Relaxed crystal structures

Cs3Bi2Br9 (P-3m1), relaxed in PBE:
{"group": "P-3m1", "cell": {"a": 8.209, "c": 10.114}, "sites": [["Cs", "1a", 0, 0, 0], ["Cs", "2d", "1/3", "2/3", 0.6607], ["Bi", "2d", "1/3", "2/3", 0.1854], ["Br", "3e", 0.5, 0, 0], ["Br", "6i", 0.1702, 0.3404, 0.3335]]}

Cs3BiBr6 (P21/c), relaxed in PBE:
{"group": "P2_1/n", "cell": {"a": 8.55, "b": 9, "c": 12.246, "beta": 89.24}, "sites": [["Bi", "2a", 0, 0, 0], ["Cs", "2d", 0, 0, 0.5], ["Cs", "4e", 0.5265, 0.927, 0.2518], ["Br", "4e", 0.1166, 0.0418, 0.2191], ["Br", "4e", 0.7281, 0.1768, 0.0573], ["Br", "4e", 0.1655, 0.2684, 0.9335]]}

Rb3BiBr6 (P21/c), relaxed in PBE:
{"group": "P2_1/n", "cell": {"a": 8.223, "b": 8.735, "c": 11.825, "beta": 89.96}, "sites": [["Bi", "2a", 0, 0, 0], ["Rb", "2d", 0, 0, 0.5], ["Rb", "4e", 0.5298, 0.9222, 0.2485], ["Br", "4e", 0.128, 0.0508, 0.2254], ["Br", "4e", 0.7171, 0.1787, 0.0606], ["Br", "4e", 0.167, 0.2763, 0.927]]}

Cs3BiBr6 (R-3c), relaxed in PBE:
{"group": "R-3c", "cell": {"a": 13.83, "c": 17.524}, "sites": [["Bi", "6b", 0, 0, 0], ["Cs", "18e", 0.3633, 0, 0.25], ["Br", "36f", 0.1829, 0.023, 0.0942]]}

Rb3BiBr6 (R-3c), relaxed in PBE:
{"group": "R-3c", "cell": {"a": 13.447, "c": 16.652}, "sites": [["Bi", "6b", 0, 0, 0], ["Rb", "18e", 0.3715, 0, 0.25], ["Br", "36f", 0.1915, 0.0314, 0.0981]]}

LuBiBr6 (R3), relaxed in PBE:
{"group": "R3", "cell": {"a": 7.271, "c": 21.773}, "sites": [["Bi", "3a", 0, 0, 0], ["Lu", "3a", 0, 0, 0.6667], ["Br", "9b", 0.3468, 0.0351, 0.0744], ["Br", "9b", 0.3469, 0.3119, 0.9257]]}

BiBr2Cl (Imma), relaxed in PBE:
{"group": "Imma", "cell": {"a": 8.349, "b": 10.878, "c": 8.964}, "sites": [["Bi", "4e", 0, 0.25, 0.2174], ["Br", "8g", 0.25, 0.0648, 0.25], ["Cl", "4e", 0, 0.25, 0.9434]]}

YBiBr6 (R3), relaxed in PBE:
{"group": "R3", "cell": {"a": 7.341, "c": 21.797}, "sites": [["Bi", "3a", 0, 0, 0], ["Y", "3a", 0, 0, 0.6667], ["Br", "9b", 0.3416, 0.0335, 0.075], ["Br", "9b", 0.3417, 0.3081, 0.925]]}

LaBiBr6 (R3), relaxed in PBE:
{"group": "R3", "cell": {"a": 7.586, "c": 21.764}, "sites": [["Bi", "3a", 0, 0, 0], ["La", "3a", 0, 0, 0.6667], ["Br", "9b", 0.3263, 0.0275, 0.0763], ["Br", "9b", 0.3264, 0.2983, 0.9236]]}

YBiBr6 (Fdd2), relaxed in PBE:
{"group": "Fdd2", "cell": {"a": 8.573, "b": 12.037, "c": 25.37}, "sites": [["Bi", "8a", 0, 0, 0.0833], ["Y", "8a", 0, 0, 0.9159], ["Br", "16b", 0.2232, 0.0012, 0.9977], ["Br", "16b", 0.0057, 0.2403, 0.0915], ["Br", "16b", 0.251, 0.0161, 0.1599]]}
